Relaxed crystal structures

TiCr2In (P4/nmm), relaxed in r2SCAN:
{"group": "P4/nmm", "origin": 2, "cell": {"a": 2.982, "c": 14.924}, "sites": [["Ti", "2c", 0.25, 0.25, 0.2389], ["Cr", "2c", 0.25, 0.25, 0.4492], ["Cr", "2c", 0.25, 0.25, 0.647], ["In", "2c", 0.25, 0.25, 0.9101]]}

TiCr2In (Fm-3m), relaxed in r2SCAN:
{"group": "Fm-3m", "cell": {"a": 6.445}, "sites": [["Ti", "4b", 0.5, 0.5, 0.5], ["Cr", "8c", 0.25, 0.25, 0.25], ["In", "4a", 0, 0, 0]]}

TiCr2In (P42/mmc), relaxed in r2SCAN:
{"group": "P4_2/mmc", "cell": {"a": 5.214, "c": 5.03}, "sites": [["Ti", "2e", 0, 0, 0.25], ["Cr", "4k", 0.2514, 0.5, 0.5], ["In", "2c", 0, 0.5, 0]]}

TiCr2In (P42/mmc), no spin, relaxed in r2SCAN:
{"group": "P4_2/mmc", "cell": {"a": 5.082, "c": 4.665}, "sites": [["Ti", "2e", 0, 0, 0.25], ["Cr", "4k", 0.2961, 0.5, 0.5], ["In", "2c", 0, 0.5, 0]]}

TiCr2In (P4mm), relaxed in r2SCAN:
{"group": "P4mm", "cell": {"a": 2.995, "c": 14.555}, "sites": [["Cr", "1a", 0, 0, 0], ["Cr", "1b", 0.5, 0.5, 0.0966], ["Cr", "1a", 0, 0, 0.2016], ["Cr", "1b", 0.5, 0.5, 0.3003], ["Ti", "1a", 0, 0, 0.4206], ["In", "1b", 0.5, 0.5, 0.5744], ["Ti", "1a", 0, 0, 0.7214], ["In", "1b", 0.5, 0.5, 0.8625]]}

TiCr2In (P4/nmm), relaxed in r2SCAN:
{"group": "P4/nmm", "origin": 2, "cell": {"a": 3.048, "c": 14.285}, "sites": [["Ti", "2c", 0.25, 0.25, 0.9328], ["In", "2c", 0.25, 0.25, 0.2127], ["Cr", "2c", 0.25, 0.25, 0.6521], ["Cr", "2c", 0.25, 0.25, 0.4462]]}

TiCr2In (P4mm), relaxed in r2SCAN:
{"group": "P4mm", "cell": {"a": 2.973, "c": 87.11}, "sites": [["Cr", "1a", 0, 0, 0], ["Cr", "1b", 0.5, 0.5, 0.0164], ["Cr", "1a", 0, 0, 0.0337], ["Cr", "1b", 0.5, 0.5, 0.0506], ["Cr", "1a", 0, 0, 0.0676], ["Cr", "1b", 0.5, 0.5, 0.0846], ["Cr", "1a", 0, 0, 0.1016], ["Cr", "1b", 0.5, 0.5, 0.1186], ["Cr", "1a", 0, 0, 0.1356], ["Cr", "1b", 0.5, 0.5, 0.1526], ["Cr", "1a", 0, 0, 0.1696], ["Cr", "1b", 0.5, 0.5, 0.1866], ["Cr", "1a", 0, 0, 0.2036], ["Cr", "1b", 0.5, 0.5, 0.2206], ["Cr", "1a", 0, 0, 0.2376], ["Cr", "1b", 0.5, 0.5, 0.2546], ["Cr", "1a", 0, 0, 0.2716], ["Cr", "1b", 0.5, 0.5, 0.2886], ["Cr", "1a", 0, 0, 0.3056], ["Cr", "1b", 0.5, 0.5, 0.3226], ["Cr", "1a", 0, 0, 0.3397], ["Cr", "1b", 0.5, 0.5, 0.3566], ["Cr", "1a", 0, 0, 0.3739], ["Cr", "1b", 0.5, 0.5, 0.3904], ["Ti", "1a", 0, 0, 0.4105], ["Ti", "1a", 0, 0, 0.4612], ["Ti", "1a", 0, 0, 0.5103], ["Ti", "1a", 0, 0, 0.5594], ["Ti", "1a", 0, 0, 0.6087], ["Ti", "1a", 0, 0, 0.6577], ["Ti", "1a", 0, 0, 0.707], ["Ti", "1a", 0, 0, 0.7562], ["Ti", "1a", 0, 0, 0.8054], ["Ti", "1a", 0, 0, 0.8546], ["Ti", "1a", 0, 0, 0.9038], ["Ti", "1a", 0, 0, 0.953], ["In", "1b", 0.5, 0.5, 0.4365], ["In", "1b", 0.5, 0.5, 0.4857], ["In", "1b", 0.5, 0.5, 0.5349], ["In", "1b", 0.5, 0.5, 0.584], ["In", "1b", 0.5, 0.5, 0.6332], ["In", "1b", 0.5, 0.5, 0.6824], ["In", "1b", 0.5, 0.5, 0.7316], ["In", "1b", 0.5, 0.5, 0.7808], ["In", "1b", 0.5, 0.5, 0.83], ["In", "1b", 0.5, 0.5, 0.8792], ["In", "1b", 0.5, 0.5, 0.9283], ["In", "1b", 0.5, 0.5, 0.9767]]}

TiCr2In (Pmma), relaxed in r2SCAN:
{"group": "Pmma", "cell": {"a": 4.233, "b": 4.234, "c": 14.535}, "sites": [["Ti", "2e", 0.25, 0, 0.0723], ["In", "2f", 0.25, 0.5, 0.9271], ["Ti", "2e", 0.25, 0, 0.7823], ["In", "2f", 0.25, 0.5, 0.225], ["Cr", "2e", 0.25, 0, 0.349], ["Cr", "2f", 0.25, 0.5, 0.6476], ["Cr", "2e", 0.25, 0, 0.5527], ["Cr", "2f", 0.25, 0.5, 0.4474]]}

TiCr2In (I4/mmm), relaxed in r2SCAN:
{"group": "I4/mmm", "cell": {"a": 2.973, "c": 175.797}, "sites": [["Ti", "4e", 0, 0, 0.0203], ["Ti", "4e", 0, 0, 0.0448], ["Ti", "4e", 0, 0, 0.0691], ["Ti", "4e", 0, 0, 0.0934], ["Ti", "4e", 0, 0, 0.118], ["Ti", "4e", 0, 0, 0.1432], ["Cr", "4e", 0, 0, 0.1614], ["Cr", "4e", 0, 0, 0.1783], ["Cr", "4e", 0, 0, 0.1952], ["Cr", "4e", 0, 0, 0.2121], ["Cr", "4e", 0, 0, 0.2289], ["Cr", "4e", 0, 0, 0.2458], ["Cr", "4e", 0, 0, 0.2626], ["Cr", "4e", 0, 0, 0.2795], ["Cr", "4e", 0, 0, 0.2964], ["Cr", "4e", 0, 0, 0.3132], ["Cr", "4e", 0, 0, 0.3301], ["Cr", "4e", 0, 0, 0.3468], ["In", "4e", 0, 0, 0.3697], ["In", "4e", 0, 0, 0.3944], ["In", "4e", 0, 0, 0.4187], ["In", "4e", 0, 0, 0.4431], ["In", "4e", 0, 0, 0.4674], ["In", "4e", 0, 0, 0.4919]]}
